Relaxed structures from a DFT study of P on N's site next to interstitial F in GaN (P63mc)

They can include metastable forms, forms that only their symmetry keeps from distorting, and reference structures, such as a clean host or a free molecule. Many lattices were held, and may come from another functional. Learned potentials proposed many of the starting structures, and made any amorphous part.

A supercell with the defect (1 F, 78 Ga, 77 N and 1 P atoms, net moment 1 μB), relaxed in HSE06:
157
Lattice="11.1438 -2.7574 5.1846 -1.592 -8.2721 10.3692 6.3679 -5.5148 -10.3692" pbc="T T T"
N 7.96 -6.433 -8.42
Ga 6.369 -7.351 -7.782
N 9.556 -7.352 -5.818
N 6.394 -7.339 -5.847
N 12.731 -7.348 -5.83
N 4.773 -4.592 -5.815
Ga 6.352 -9.198 -5.171
Ga 9.549 -9.191 -5.178
Ga 4.766 -6.445 -5.17
Ga 7.959 -6.435 -5.182
Ga 11.14 -6.433 -5.178
N 12.728 -9.169 -3.271
N 15.937 -9.178 -3.262
N 6.515 -9.239 -3.169
N 9.601 -9.188 -3.227
N 7.961 -6.436 -3.225
N 11.142 -6.426 -3.228
N 4.811 -6.288 -3.171
N 3.184 -3.65 -3.227
N 6.395 -3.64 -3.231
Ga 14.326 -10.067 -2.677
Ga 8.058 -10.137 -2.559
Ga 11.174 -10.108 -2.598
Ga 6.361 -7.359 -2.583
Ga 9.552 -7.353 -2.591
Ga 15.916 -7.36 -2.574
Ga 12.728 -7.347 -2.589
Ga 7.959 -4.598 -2.593
Ga 4.802 -4.503 -2.561
Ga 5.01 -10.241 -2.479
N 14.278 -10.046 -0.761
N 6.372 -12.874 -0.638
N 4.824 -10.137 -0.555
N 7.99 -10.121 -0.605
N 11.15 -10.113 -0.637
N 6.367 -7.353 -0.621
N 9.553 -7.354 -0.635
N 3.182 -7.295 -0.557
N 12.727 -7.335 -0.639
N 4.778 -4.567 -0.609
N 7.959 -4.596 -0.637
N 11.14 -4.588 -0.637
N 3.186 -1.834 -0.639
Ga 14.312 -11.957 -0.369
Ga 4.784 -11.974 0.037
Ga 7.96 -11.958 0.006
Ga 11.138 -11.953 -0.02
Ga 3.2 -9.18 -0.027
Ga 6.405 -9.185 0.032
Ga 9.57 -9.19 0.013
Ga 12.735 -9.177 -0.013
Ga 4.798 -6.407 0.031
Ga 7.962 -6.433 -0.001
Ga 11.138 -6.424 -0.004
Ga 14.33 -6.431 0.002
Ga 3.18 -3.666 0.011
Ga 6.375 -3.669 0.005
Ga 1.597 -0.92 0.001
F 15.802 -11.102 0.858
N 11.054 -11.951 1.944
N 3.18 -9.193 1.935
N 12.703 -9.11 1.95
N 11.122 -6.404 1.948
N 9.537 -14.713 1.956
N 4.766 -11.958 1.976
P 14.297 -11.963 1.981
N 7.921 -11.95 1.956
N 6.376 -9.185 1.976
N 9.557 -9.19 1.964
N 1.58 -6.426 1.975
N 4.777 -6.438 1.974
N 7.96 -6.433 1.954
N 3.175 -3.677 1.961
N 6.356 -3.705 1.955
N 9.544 -3.664 1.951
Ga 6.347 -12.876 2.608
Ga 9.475 -12.875 2.599
Ga 4.772 -10.11 2.582
Ga 7.962 -10.112 2.59
Ga 11.156 -10.102 2.592
Ga 3.177 -7.358 2.583
Ga 6.371 -7.349 2.599
Ga 9.551 -7.349 2.587
Ga 12.714 -7.289 2.589
Ga 1.585 -4.589 2.608
Ga 4.759 -4.606 2.592
Ga 7.963 -4.598 2.587
Ga 11.138 -4.576 2.58
Ga 6.323 -1.894 2.591
Ga 3.168 -1.844 2.6
Ga 12.433 -13.038 2.687
Ga 14.331 -9.837 2.705
N 14.33 -15.613 4.541
N 1.598 -10.111 4.54
N 4.774 -10.111 4.535
N 7.963 -10.118 4.536
N 11.157 -10.112 4.542
N 3.181 -7.358 4.536
N 6.368 -7.351 4.548
N 9.556 -7.352 4.54
N 12.736 -7.338 4.542
N 4.769 -4.593 4.536
N 7.961 -4.589 4.539
N 11.148 -4.584 4.53
N 6.367 -12.866 4.556
N 9.545 -12.866 4.55
N 12.706 -12.884 4.586
N 1.596 -4.597 4.554
Ga 12.737 -14.734 5.212
Ga 4.772 -11.947 5.186
Ga 7.951 -11.948 5.193
Ga 11.12 -11.933 5.214
Ga 3.187 -9.192 5.178
Ga 6.369 -9.2 5.159
Ga 9.552 -9.2 5.157
Ga 12.717 -9.163 5.22
Ga 1.595 -6.434 5.186
Ga 4.766 -6.43 5.162
Ga 7.962 -6.431 5.166
Ga 11.147 -6.418 5.168
Ga 6.356 -3.675 5.161
Ga 9.56 -3.669 5.163
N 12.734 -14.713 7.15
N 7.96 -11.95 7.142
N 3.196 -9.192 7.133
N 6.38 -9.2 7.107
N 9.557 -9.223 7.097
N 1.616 -6.452 7.143
N 4.768 -6.424 7.111
N 7.964 -6.431 7.122
N 11.156 -6.425 7.11
N 11.142 -11.95 7.152
Ga 6.345 -7.367 7.692
Ga 9.582 -7.385 7.691
Ga 9.547 -12.867 7.783
Ga 12.74 -12.869 7.773
Ga 1.602 -10.101 7.777
Ga 4.793 -10.093 7.772
Ga 7.964 -10.111 7.767
Ga 11.141 -10.113 7.787
Ga 0.038 -7.396 7.775
Ga 3.199 -7.363 7.772
N 6.308 -7.385 9.634
N 9.579 -7.432 9.607
N 4.773 -10.11 9.727
N 7.954 -10.112 9.726
N 11.152 -10.122 9.733
N 3.179 -7.359 9.727
Ga 6.363 -9.19 10.347
Ga 11.151 -11.955 10.363
Ga 7.956 -11.945 10.366
Ga 3.183 -9.193 10.367
Ga 9.557 -9.202 10.356
N 11.157 -11.969 12.315
N 6.32 -9.258 12.31
N 9.599 -9.256 12.319
Ga 7.966 -10.1 12.959
